Relaxed structures: Fm-3m Cu(111) on Cmcm YGe(010)

6 cells of Cu(111) on 2 of YGe(010), with [1-21] along [100]; the film is strained by +4.1% and −2.2% in the plane and −0.4% along its normal. The learned potential PET-MAD placed the film on the substrate, for up to three pairs of terminations. DFT then relaxed up to 6 Å on each side of the interface, with the rest of the substrate held and the rest of the film rigid, and the same atoms of each slab alone.

The interface (Cu36Ge12Y12), relaxed in r2SCAN+rVV10:
60
Lattice="0 4.2763 0 -7.8845 0 0 0 0 40.32" pbc="T T F"
Ge -6.905 4.275 7.056
Ge -2.963 4.275 7.056
Y -4.934 2.137 7.285
Y -0.992 2.137 7.285
Y -6.9 4.274 9.876
Y -2.958 4.274 9.876
Ge -4.928 2.138 10.495
Ge -0.986 2.138 10.495
Ge -6.899 2.138 12.266
Ge -2.957 2.138 12.266
Y -4.928 0 12.841
Y -0.986 0 12.841
Y -6.899 2.138 15.225
Y -2.957 2.138 15.225
Ge -4.928 0 15.8
Ge -0.986 0 15.8
Ge -6.899 0.016 17.577
Ge -2.957 0.017 17.591
Y -4.924 2.155 18.212
Y -0.989 2.155 18.213
Y -6.898 0.005 20.611
Y -2.956 0.065 20.659
Ge -4.951 2.185 21.043
Ge -0.96 2.181 21.045
Cu -4.273 1.211 23.145
Cu -1.669 1.216 23.145
Cu -6.914 1.34 23.101
Cu -5.57 3.418 23.119
Cu -0.371 3.423 23.117
Cu -2.973 3.295 23.235
Cu -5.621 0.644 25.171
Cu -2.971 0.639 25.179
Cu -0.322 0.645 25.172
Cu -6.914 2.8 25.169
Cu -4.302 2.772 25.226
Cu -1.64 2.773 25.224
Cu -6.913 0.033 27.23
Cu -4.29 0.038 27.218
Cu -1.652 0.038 27.219
Cu -5.616 2.168 27.215
Cu -2.971 2.172 27.228
Cu -0.326 2.168 27.214
Cu -6.913 1.526 29.256
Cu -4.285 1.526 29.256
Cu -1.657 1.526 29.256
Cu -5.599 3.664 29.256
Cu -2.971 3.664 29.256
Cu -0.343 3.664 29.256
Cu -5.599 0.897 31.278
Cu -2.971 0.897 31.278
Cu -0.343 0.897 31.278
Cu -6.913 3.035 31.278
Cu -4.285 3.035 31.278
Cu -1.657 3.035 31.278
Cu -6.913 0.265 33.289
Cu -4.285 0.265 33.289
Cu -1.656 0.265 33.289
Cu -5.599 2.404 33.289
Cu -2.97 2.404 33.289
Cu -0.342 2.404 33.289

The strained slab of Fm-3m Cu(111) alone (Cu36), relaxed in r2SCAN+rVV10:
36
Lattice="0 4.2763 0 -7.8845 0 0 0 0 24" pbc="T T F"
Cu -6.911 1.302 6.923
Cu -4.283 1.302 6.923
Cu -1.655 1.302 6.923
Cu -5.597 3.441 6.923
Cu -2.969 3.441 6.923
Cu -0.341 3.441 6.923
Cu -5.597 0.682 8.94
Cu -2.969 0.682 8.94
Cu -0.341 0.682 8.94
Cu -6.912 2.82 8.94
Cu -4.283 2.82 8.94
Cu -1.655 2.82 8.94
Cu -6.911 0.08 10.975
Cu -4.283 0.08 10.975
Cu -1.655 0.08 10.975
Cu -5.597 2.218 10.975
Cu -2.969 2.218 10.975
Cu -0.341 2.218 10.975
Cu -6.911 1.559 13.008
Cu -4.283 1.559 13.008
Cu -1.655 1.559 13.008
Cu -5.597 3.697 13.008
Cu -2.969 3.697 13.008
Cu -0.341 3.697 13.008
Cu -5.597 0.93 15.03
Cu -2.969 0.93 15.03
Cu -0.341 0.93 15.03
Cu -6.911 3.068 15.03
Cu -4.283 3.068 15.03
Cu -1.655 3.068 15.03
Cu -6.911 0.298 17.041
Cu -4.283 0.298 17.041
Cu -1.654 0.298 17.041
Cu -5.597 2.436 17.041
Cu -2.969 2.436 17.041
Cu -0.34 2.436 17.041

The interface (Cu36Ge12Y12), relaxed in r2SCAN+rVV10:
60
Lattice="0 4.2763 0 -7.8845 0 0 0 0 40.32" pbc="T T F"
Y -6.907 0.006 7.169
Y -2.965 0.006 7.169
Ge -4.935 2.143 7.607
Ge -0.993 2.143 7.607
Ge -6.904 2.14 9.46
Ge -2.961 2.14 9.46
Y -4.931 0.001 10.044
Y -0.989 0.001 10.044
Y -6.899 2.138 12.421
Y -2.957 2.138 12.421
Ge -4.928 0 12.996
Ge -0.986 0 12.996
Ge -6.899 0 14.805
Ge -2.957 0 14.805
Y -4.928 2.138 15.379
Y -0.986 2.138 15.379
Y -2.96 4.271 17.726
Y -6.903 4.272 17.829
Ge -4.937 2.133 18.305
Ge -0.985 2.133 18.306
Ge -2.962 2.129 19.982
Ge -6.905 2.126 20.524
Y -4.891 4.265 20.694
Y -1.034 4.265 20.694
Cu -2.969 2.073 22.577
Cu -5.58 2.099 22.848
Cu -0.358 2.099 22.849
Cu -6.911 4.231 23.078
Cu -4.212 4.203 23.26
Cu -1.729 4.203 23.259
Cu -6.912 1.622 25.001
Cu -4.274 1.667 24.982
Cu -1.667 1.667 24.982
Cu -5.62 3.737 25.133
Cu -0.32 3.737 25.132
Cu -2.97 3.744 25.246
Cu -5.597 1.022 27.084
Cu -2.971 1.046 27.095
Cu -0.344 1.022 27.084
Cu -6.913 3.142 27.138
Cu -4.308 3.145 27.157
Cu -1.633 3.145 27.156
Cu -6.913 0.377 29.161
Cu -4.285 0.377 29.161
Cu -1.657 0.377 29.161
Cu -5.599 2.515 29.161
Cu -2.97 2.515 29.161
Cu -0.342 2.515 29.161
Cu -6.913 1.886 31.183
Cu -4.284 1.886 31.183
Cu -1.656 1.886 31.183
Cu -5.599 4.024 31.183
Cu -2.97 4.024 31.183
Cu -0.342 4.024 31.183
Cu -5.598 1.254 33.194
Cu -2.97 1.254 33.194
Cu -0.342 1.254 33.194
Cu -6.912 3.393 33.194
Cu -4.284 3.393 33.194
Cu -1.656 3.393 33.194
